Relaxed structures from a DFT study of the reaction SiCl2(g) + H* → SiHCl2* (insertion in a surface bond) at a surface Si atom at a step's edge on H-covered 4H-SiC(000-1) with bilayer steps

They can include metastable forms and reference structures, such as a clean host or a free molecule. Learned potentials proposed many of the starting structures, and made any amorphous part.

A slab (C80Cl2H72Si81), relaxed in r2SCAN+rVV10 with the first 96 atoms held:
235
Lattice="12.2996 0 0 0 21.3035 0 0 0 22.5" pbc="T T F"
H 0 0 6
H 3.075 0 6
H 6.15 0 6
H 9.225 0 6
H 1.537 2.663 6
H 4.612 2.663 6
H 7.687 2.663 6
H 10.762 2.663 6
H 0 5.326 6
H 3.075 5.326 6
H 6.15 5.326 6
H 9.225 5.326 6
H 1.537 7.989 6
H 4.612 7.989 6
H 7.687 7.989 6
H 10.762 7.989 6
H 0 10.652 6
H 3.075 10.652 6
H 6.15 10.652 6
H 9.225 10.652 6
H 1.537 13.315 6
H 4.612 13.315 6
H 7.687 13.315 6
H 10.762 13.315 6
H 0 15.978 6
H 3.075 15.978 6
H 6.15 15.978 6
H 9.225 15.978 6
H 1.537 18.641 6
H 4.612 18.641 6
H 7.687 18.641 6
H 10.762 18.641 6
Si 0 0 7.49
Si 3.075 0 7.49
Si 6.15 0 7.49
Si 9.225 0 7.49
Si 1.537 2.663 7.49
Si 4.612 2.663 7.49
Si 7.687 2.663 7.49
Si 10.762 2.663 7.49
Si 0 5.326 7.49
Si 3.075 5.326 7.49
Si 6.15 5.326 7.49
Si 9.225 5.326 7.49
Si 1.537 7.989 7.49
Si 4.612 7.989 7.49
Si 7.687 7.989 7.49
Si 10.762 7.989 7.49
Si 0 10.652 7.49
Si 3.075 10.652 7.49
Si 6.15 10.652 7.49
Si 9.225 10.652 7.49
Si 1.537 13.315 7.49
Si 4.612 13.315 7.49
Si 7.687 13.315 7.49
Si 10.762 13.315 7.49
Si 0 15.978 7.49
Si 3.075 15.978 7.49
Si 6.15 15.978 7.49
Si 9.225 15.978 7.49
Si 1.537 18.641 7.49
Si 4.612 18.641 7.49
Si 7.687 18.641 7.49
Si 10.762 18.641 7.49
C 0 1.775 8.117
C 3.075 1.775 8.117
C 6.15 1.775 8.117
C 9.225 1.775 8.117
C 1.537 4.438 8.117
C 4.612 4.438 8.117
C 7.687 4.438 8.117
C 10.762 4.438 8.117
C 0 7.101 8.117
C 3.075 7.101 8.117
C 6.15 7.101 8.117
C 9.225 7.101 8.117
C 1.537 9.764 8.117
C 4.612 9.764 8.117
C 7.687 9.764 8.117
C 10.762 9.764 8.117
C 0 12.427 8.117
C 3.075 12.427 8.117
C 6.15 12.427 8.117
C 9.225 12.427 8.117
C 1.537 15.09 8.117
C 4.612 15.09 8.117
C 7.687 15.09 8.117
C 10.762 15.09 8.117
C 0 17.753 8.117
C 3.075 17.753 8.117
C 6.15 17.753 8.117
C 9.225 17.753 8.117
C 1.537 20.416 8.117
C 4.612 20.416 8.117
C 7.687 20.416 8.117
C 10.762 20.416 8.117
Si 0 1.779 10.003
Si 3.075 1.78 10.003
Si 6.149 1.781 10.004
Si 9.224 1.779 10.003
Si 1.539 4.44 10
Si 4.612 4.44 10.001
Si 7.687 4.438 9.999
Si 10.762 4.44 9.999
Si 0.001 7.102 10
Si 3.074 7.102 9.998
Si 6.149 7.096 9.997
Si 9.227 7.102 9.998
Si 1.535 9.761 9.999
Si 4.603 9.763 9.996
Si 7.696 9.763 9.995
Si 10.765 9.761 9.999
Si 0 12.422 9.999
Si 3.073 12.423 9.999
Si 6.15 12.423 9.998
Si 9.227 12.423 9.998
Si 1.537 15.089 10.008
Si 4.612 15.089 10.008
Si 7.687 15.089 10.008
Si 10.763 15.089 10.008
Si 0 17.747 10.014
Si 3.075 17.747 10.014
Si 6.15 17.747 10.014
Si 9.225 17.747 10.014
Si 1.538 20.423 9.986
Si 4.612 20.423 9.987
Si 7.687 20.423 9.986
Si 10.762 20.423 9.986
C 1.538 0.889 10.591
C 4.612 0.889 10.591
C 7.687 0.889 10.591
C 10.762 0.889 10.591
C 0 3.555 10.591
C 3.075 3.556 10.593
C 6.15 3.556 10.593
C 9.225 3.556 10.592
C 1.538 6.216 10.583
C 4.611 6.22 10.58
C 7.688 6.217 10.582
C 10.762 6.216 10.583
C 0 8.874 10.632
C 3.073 8.875 10.629
C 6.15 8.876 10.627
C 9.226 8.874 10.629
C 1.537 11.533 10.631
C 4.612 11.532 10.631
C 7.688 11.532 10.63
C 10.762 11.533 10.631
C 0 14.194 10.629
C 3.075 14.193 10.629
C 6.15 14.193 10.629
C 9.225 14.193 10.629
C 0 19.537 10.567
C 3.075 19.536 10.567
C 6.15 19.537 10.567
C 9.224 19.536 10.567
C 1.538 16.865 10.664
C 4.612 16.865 10.664
C 7.687 16.865 10.664
C 10.762 16.865 10.664
H 1.538 0.885 11.692
H 4.612 0.887 11.692
H 7.686 0.885 11.692
H 10.762 0.884 11.692
H 0.001 3.558 11.693
H 3.081 3.563 11.694
H 6.144 3.563 11.694
H 9.221 3.561 11.694
H 1.542 6.197 11.683
H 4.597 6.191 11.679
H 7.704 6.187 11.683
H 10.761 6.198 11.683
H 0 19.584 11.661
H 3.075 19.584 11.661
H 6.15 19.584 11.661
H 9.225 19.584 11.661
Si 0 8.864 12.514
Si 3.066 8.858 12.51
Si 6.147 8.932 12.484
Si 9.232 8.863 12.508
Si 1.535 11.513 12.521
Si 4.61 11.517 12.52
Si 7.689 11.519 12.519
Si 10.764 11.514 12.521
Si 0 14.171 12.518
Si 3.075 14.171 12.518
Si 6.15 14.171 12.517
Si 9.225 14.171 12.517
Si 1.538 16.84 12.565
Si 4.612 16.841 12.565
Si 7.687 16.84 12.565
Si 10.762 16.841 12.565
H 6.184 7.435 13.019
H -0.001 7.463 13.035
H 3.063 7.459 13.024
H 9.228 7.461 13.026
C 1.536 9.734 13.121
C 4.608 9.723 13.125
C 7.689 9.727 13.123
C 10.762 9.734 13.121
C 0 12.396 13.118
C 3.074 12.392 13.119
C 6.15 12.392 13.117
C 9.225 12.393 13.118
C 1.538 15.046 13.115
C 4.612 15.046 13.115
C 7.687 15.046 13.115
C 10.762 15.046 13.116
C 0 17.596 13.314
C 3.075 17.597 13.314
C 6.15 17.597 13.314
C 9.224 17.597 13.314
H 0 18.687 13.303
H 3.075 18.687 13.303
H 6.15 18.687 13.303
H 9.224 18.687 13.303
Cl 4.735 5.207 14.199
H 1.539 9.732 14.22
H 4.625 9.723 14.223
H 7.672 9.73 14.221
H 10.76 9.733 14.22
H 0 12.403 14.218
H 3.075 12.4 14.219
H 6.15 12.4 14.218
H 9.224 12.401 14.219
H 1.538 15.035 14.216
H 4.613 15.035 14.216
H 7.687 15.035 14.216
H 10.762 15.036 14.216
Si 6.596 6.228 14.345
H 0 17.296 14.371
H 3.075 17.296 14.371
H 6.149 17.296 14.37
H 9.224 17.296 14.37
Cl 6.132 7.658 15.856

A slab (C80Cl2H72Si81), relaxed in r2SCAN+rVV10 with the first 96 atoms held:
235
Lattice="12.2996 0 0 0 21.3035 0 0 0 22.5" pbc="T T F"
H 0 0 6
H 3.075 0 6
H 6.15 0 6
H 9.225 0 6
H 1.537 2.663 6
H 4.612 2.663 6
H 7.687 2.663 6
H 10.762 2.663 6
H 0 5.326 6
H 3.075 5.326 6
H 6.15 5.326 6
H 9.225 5.326 6
H 1.537 7.989 6
H 4.612 7.989 6
H 7.687 7.989 6
H 10.762 7.989 6
H 0 10.652 6
H 3.075 10.652 6
H 6.15 10.652 6
H 9.225 10.652 6
H 1.537 13.315 6
H 4.612 13.315 6
H 7.687 13.315 6
H 10.762 13.315 6
H 0 15.978 6
H 3.075 15.978 6
H 6.15 15.978 6
H 9.225 15.978 6
H 1.537 18.641 6
H 4.612 18.641 6
H 7.687 18.641 6
H 10.762 18.641 6
Si 0 0 7.49
Si 3.075 0 7.49
Si 6.15 0 7.49
Si 9.225 0 7.49
Si 1.537 2.663 7.49
Si 4.612 2.663 7.49
Si 7.687 2.663 7.49
Si 10.762 2.663 7.49
Si 0 5.326 7.49
Si 3.075 5.326 7.49
Si 6.15 5.326 7.49
Si 9.225 5.326 7.49
Si 1.537 7.989 7.49
Si 4.612 7.989 7.49
Si 7.687 7.989 7.49
Si 10.762 7.989 7.49
Si 0 10.652 7.49
Si 3.075 10.652 7.49
Si 6.15 10.652 7.49
Si 9.225 10.652 7.49
Si 1.537 13.315 7.49
Si 4.612 13.315 7.49
Si 7.687 13.315 7.49
Si 10.762 13.315 7.49
Si 0 15.978 7.49
Si 3.075 15.978 7.49
Si 6.15 15.978 7.49
Si 9.225 15.978 7.49
Si 1.537 18.641 7.49
Si 4.612 18.641 7.49
Si 7.687 18.641 7.49
Si 10.762 18.641 7.49
C 0 1.775 8.117
C 3.075 1.775 8.117
C 6.15 1.775 8.117
C 9.225 1.775 8.117
C 1.537 4.438 8.117
C 4.612 4.438 8.117
C 7.687 4.438 8.117
C 10.762 4.438 8.117
C 0 7.101 8.117
C 3.075 7.101 8.117
C 6.15 7.101 8.117
C 9.225 7.101 8.117
C 1.537 9.764 8.117
C 4.612 9.764 8.117
C 7.687 9.764 8.117
C 10.762 9.764 8.117
C 0 12.427 8.117
C 3.075 12.427 8.117
C 6.15 12.427 8.117
C 9.225 12.427 8.117
C 1.537 15.09 8.117
C 4.612 15.09 8.117
C 7.687 15.09 8.117
C 10.762 15.09 8.117
C 0 17.753 8.117
C 3.075 17.753 8.117
C 6.15 17.753 8.117
C 9.225 17.753 8.117
C 1.537 20.416 8.117
C 4.612 20.416 8.117
C 7.687 20.416 8.117
C 10.762 20.416 8.117
Si 0 1.779 10.003
Si 3.076 1.78 10.003
Si 6.15 1.78 10.003
Si 9.224 1.779 10.003
Si 1.539 4.44 10
Si 4.613 4.439 10
Si 7.686 4.438 10
Si 10.762 4.44 9.999
Si 0 7.102 10
Si 3.074 7.101 9.998
Si 6.149 7.094 9.998
Si 9.225 7.101 10
Si 1.535 9.761 9.999
Si 4.604 9.763 9.996
Si 7.696 9.762 9.996
Si 10.764 9.761 9.998
Si 0 12.423 9.999
Si 3.073 12.424 9.998
Si 6.15 12.423 9.998
Si 9.226 12.423 9.999
Si 1.537 15.09 10.008
Si 4.612 15.09 10.008
Si 7.688 15.089 10.008
Si 10.762 15.089 10.008
Si 0 17.747 10.014
Si 3.075 17.747 10.014
Si 6.15 17.747 10.014
Si 9.225 17.747 10.014
Si 1.538 20.423 9.986
Si 4.613 20.424 9.987
Si 7.687 20.423 9.986
Si 10.762 20.423 9.986
C 1.538 0.889 10.591
C 4.613 0.89 10.591
C 7.687 0.889 10.591
C 10.762 0.889 10.591
C 0 3.555 10.591
C 3.075 3.555 10.592
C 6.151 3.554 10.589
C 9.225 3.555 10.592
C 1.538 6.216 10.583
C 4.611 6.219 10.578
C 7.686 6.216 10.587
C 10.762 6.216 10.583
C 0 8.874 10.632
C 3.074 8.874 10.63
C 6.149 8.872 10.631
C 9.226 8.876 10.626
C 1.537 11.533 10.63
C 4.612 11.534 10.628
C 7.687 11.531 10.632
C 10.763 11.533 10.631
C 0 14.194 10.629
C 3.075 14.194 10.629
C 6.15 14.193 10.629
C 9.224 14.193 10.629
C 0 19.537 10.567
C 3.075 19.537 10.567
C 6.15 19.537 10.567
C 9.225 19.536 10.567
C 1.537 16.866 10.664
C 4.612 16.866 10.664
C 7.687 16.865 10.664
C 10.762 16.865 10.664
H 1.538 0.885 11.692
H 4.614 0.89 11.692
H 7.686 0.886 11.692
H 10.762 0.884 11.692
H 0 3.558 11.693
H 3.08 3.563 11.694
H 6.15 3.562 11.69
H 9.222 3.56 11.694
H 1.541 6.197 11.683
H 4.605 6.189 11.676
H 7.689 6.19 11.688
H 10.761 6.197 11.682
H 0 19.584 11.661
H 3.075 19.584 11.661
H 6.15 19.584 11.661
H 9.225 19.584 11.661
Si 0 8.864 12.513
Si 3.071 8.866 12.51
Si 6.145 8.929 12.488
Si 9.235 8.857 12.505
Si 1.536 11.514 12.521
Si 4.609 11.525 12.516
Si 7.689 11.516 12.521
Si 10.764 11.513 12.521
Si 0 14.172 12.517
Si 3.074 14.174 12.517
Si 6.151 14.173 12.517
Si 9.224 14.171 12.517
Si 1.537 16.842 12.565
Si 4.613 16.842 12.565
Si 7.687 16.841 12.565
Si 10.762 16.84 12.565
H 0 7.463 13.036
H 3.093 7.465 13.034
H 9.25 7.453 12.999
H 6.099 7.472 13.097
C 1.538 9.733 13.122
C 4.609 9.741 13.119
C 7.69 9.719 13.128
C 10.763 9.734 13.12
C 0 12.396 13.118
C 3.073 12.397 13.117
C 6.15 12.394 13.117
C 9.225 12.392 13.119
C 1.537 15.048 13.115
C 4.613 15.047 13.115
C 7.687 15.047 13.115
C 10.762 15.046 13.116
C -0.001 17.597 13.314
C 3.075 17.598 13.314
C 6.15 17.597 13.314
C 9.225 17.597 13.314
H 3.076 18.688 13.303
H 6.151 18.688 13.303
H 9.225 18.688 13.303
H 12.297 18.688 13.303
Cl 5.036 4.913 13.993
H 1.539 9.732 14.221
H 4.618 9.744 14.218
H 7.685 9.723 14.227
H 10.758 9.73 14.22
H 0 12.403 14.218
H 3.076 12.404 14.218
H 6.147 12.403 14.218
H 9.226 12.401 14.22
H 1.537 15.037 14.216
H 4.612 15.036 14.216
H 7.687 15.036 14.216
H 10.762 15.035 14.216
H 0 17.297 14.37
H 3.075 17.297 14.37
H 6.15 17.297 14.37
H 9.224 17.297 14.371
Si 5.694 6.757 14.825
Cl 7.723 6.282 15.189

A slab (C80Cl2H72Si81), relaxed in r2SCAN+rVV10 with the first 96 atoms held:
235
Lattice="12.2996 0 0 0 21.3035 0 0 0 22.5" pbc="T T F"
H 0 0 6
H 3.075 0 6
H 6.15 0 6
H 9.225 0 6
H 1.537 2.663 6
H 4.612 2.663 6
H 7.687 2.663 6
H 10.762 2.663 6
H 0 5.326 6
H 3.075 5.326 6
H 6.15 5.326 6
H 9.225 5.326 6
H 1.537 7.989 6
H 4.612 7.989 6
H 7.687 7.989 6
H 10.762 7.989 6
H 0 10.652 6
H 3.075 10.652 6
H 6.15 10.652 6
H 9.225 10.652 6
H 1.537 13.315 6
H 4.612 13.315 6
H 7.687 13.315 6
H 10.762 13.315 6
H 0 15.978 6
H 3.075 15.978 6
H 6.15 15.978 6
H 9.225 15.978 6
H 1.537 18.641 6
H 4.612 18.641 6
H 7.687 18.641 6
H 10.762 18.641 6
Si 0 0 7.49
Si 3.075 0 7.49
Si 6.15 0 7.49
Si 9.225 0 7.49
Si 1.537 2.663 7.49
Si 4.612 2.663 7.49
Si 7.687 2.663 7.49
Si 10.762 2.663 7.49
Si 0 5.326 7.49
Si 3.075 5.326 7.49
Si 6.15 5.326 7.49
Si 9.225 5.326 7.49
Si 1.537 7.989 7.49
Si 4.612 7.989 7.49
Si 7.687 7.989 7.49
Si 10.762 7.989 7.49
Si 0 10.652 7.49
Si 3.075 10.652 7.49
Si 6.15 10.652 7.49
Si 9.225 10.652 7.49
Si 1.537 13.315 7.49
Si 4.612 13.315 7.49
Si 7.687 13.315 7.49
Si 10.762 13.315 7.49
Si 0 15.978 7.49
Si 3.075 15.978 7.49
Si 6.15 15.978 7.49
Si 9.225 15.978 7.49
Si 1.537 18.641 7.49
Si 4.612 18.641 7.49
Si 7.687 18.641 7.49
Si 10.762 18.641 7.49
C 0 1.775 8.117
C 3.075 1.775 8.117
C 6.15 1.775 8.117
C 9.225 1.775 8.117
C 1.537 4.438 8.117
C 4.612 4.438 8.117
C 7.687 4.438 8.117
C 10.762 4.438 8.117
C 0 7.101 8.117
C 3.075 7.101 8.117
C 6.15 7.101 8.117
C 9.225 7.101 8.117
C 1.537 9.764 8.117
C 4.612 9.764 8.117
C 7.687 9.764 8.117
C 10.762 9.764 8.117
C 0 12.427 8.117
C 3.075 12.427 8.117
C 6.15 12.427 8.117
C 9.225 12.427 8.117
C 1.537 15.09 8.117
C 4.612 15.09 8.117
C 7.687 15.09 8.117
C 10.762 15.09 8.117
C 0 17.753 8.117
C 3.075 17.753 8.117
C 6.15 17.753 8.117
C 9.225 17.753 8.117
C 1.537 20.416 8.117
C 4.612 20.416 8.117
C 7.687 20.416 8.117
C 10.762 20.416 8.117
Si 0 1.779 10.003
Si 3.075 1.779 10.003
Si 6.15 1.78 10.003
Si 9.225 1.779 10.003
Si 1.537 4.441 9.999
Si 4.613 4.439 10
Si 7.687 4.439 9.999
Si 10.762 4.441 9.999
Si 0 7.103 10
Si 3.073 7.104 10
Si 6.15 7.097 9.999
Si 9.227 7.104 9.999
Si 1.535 9.762 9.998
Si 4.604 9.763 9.996
Si 7.695 9.763 9.996
Si 10.765 9.762 9.998
Si 0 12.423 9.999
Si 3.073 12.422 9.999
Si 6.15 12.423 9.998
Si 9.227 12.423 9.998
Si 1.537 15.089 10.009
Si 4.612 15.089 10.008
Si 7.687 15.089 10.008
Si 10.762 15.089 10.008
Si 0 17.747 10.015
Si 3.075 17.747 10.015
Si 6.15 17.747 10.014
Si 9.225 17.747 10.014
Si 1.537 20.423 9.986
Si 4.612 20.423 9.986
Si 7.687 20.423 9.986
Si 10.762 20.423 9.986
C 1.537 0.889 10.591
C 4.612 0.889 10.591
C 7.687 0.889 10.591
C 10.762 0.889 10.591
C 0 3.555 10.591
C 3.075 3.555 10.592
C 6.15 3.555 10.592
C 9.225 3.555 10.592
C 1.537 6.216 10.582
C 4.612 6.217 10.585
C 7.688 6.217 10.583
C 10.762 6.216 10.583
C 0 8.874 10.631
C 3.073 8.878 10.624
C 6.15 8.873 10.635
C 9.226 8.877 10.625
C 1.537 11.533 10.631
C 4.612 11.532 10.631
C 7.687 11.533 10.629
C 10.762 11.533 10.631
C 0 14.194 10.629
C 3.075 14.193 10.629
C 6.15 14.193 10.629
C 9.225 14.194 10.629
C 0 19.536 10.567
C 3.075 19.536 10.567
C 6.15 19.536 10.568
C 9.225 19.536 10.567
C 1.537 16.865 10.664
C 4.612 16.865 10.664
C 7.687 16.865 10.664
C 10.762 16.866 10.664
H 1.537 0.884 11.692
H 4.613 0.885 11.692
H 7.687 0.885 11.692
H 10.762 0.884 11.692
H 0 3.559 11.693
H 3.076 3.559 11.693
H 6.151 3.565 11.693
H 9.222 3.56 11.693
H 1.537 6.199 11.682
H 4.605 6.191 11.686
H 7.694 6.187 11.683
H 10.762 6.199 11.682
H 0 19.584 11.661
H 3.075 19.584 11.661
H 6.15 19.584 11.661
H 9.225 19.584 11.661
Si 0 8.864 12.514
Si 3.064 8.858 12.502
Si 6.152 8.933 12.497
Si 9.232 8.86 12.503
Si 1.535 11.513 12.522
Si 4.609 11.517 12.521
Si 7.69 11.52 12.518
Si 10.763 11.512 12.522
Si 0 14.171 12.518
Si 3.075 14.171 12.518
Si 6.149 14.171 12.517
Si 9.225 14.172 12.517
Si 1.538 16.84 12.566
Si 4.612 16.84 12.565
Si 7.687 16.84 12.565
Si 10.762 16.841 12.565
H 3.049 7.45 12.982
H 0 7.462 13.034
H 9.234 7.451 12.99
H 6.17 7.452 13.083
C 1.537 9.733 13.12
C 4.605 9.723 13.127
C 7.694 9.731 13.122
C 10.761 9.732 13.121
C -0.001 12.395 13.118
C 3.074 12.393 13.119
C 6.149 12.391 13.117
C 9.226 12.395 13.118
C 1.537 15.046 13.116
C 4.612 15.046 13.116
C 7.687 15.046 13.115
C 10.762 15.047 13.115
C 0 17.597 13.314
C 3.075 17.597 13.314
C 6.15 17.597 13.314
C 9.224 17.597 13.314
H 0.001 18.687 13.303
H 3.075 18.687 13.303
H 6.15 18.687 13.303
H 9.223 18.687 13.303
H 1.544 9.727 14.219
H 4.608 9.721 14.225
H 7.692 9.733 14.22
H 10.755 9.727 14.22
H 0 12.403 14.218
H 3.074 12.401 14.22
H 6.151 12.4 14.218
H 9.224 12.401 14.218
H 1.537 15.035 14.216
H 4.612 15.035 14.216
H 7.687 15.035 14.216
H 10.762 15.036 14.216
Si 6.255 6.148 14.395
H 0 17.297 14.371
H 3.075 17.296 14.371
H 6.15 17.296 14.371
H 9.225 17.297 14.37
Cl 4.518 6.808 15.412
Cl 7.723 7.137 15.563
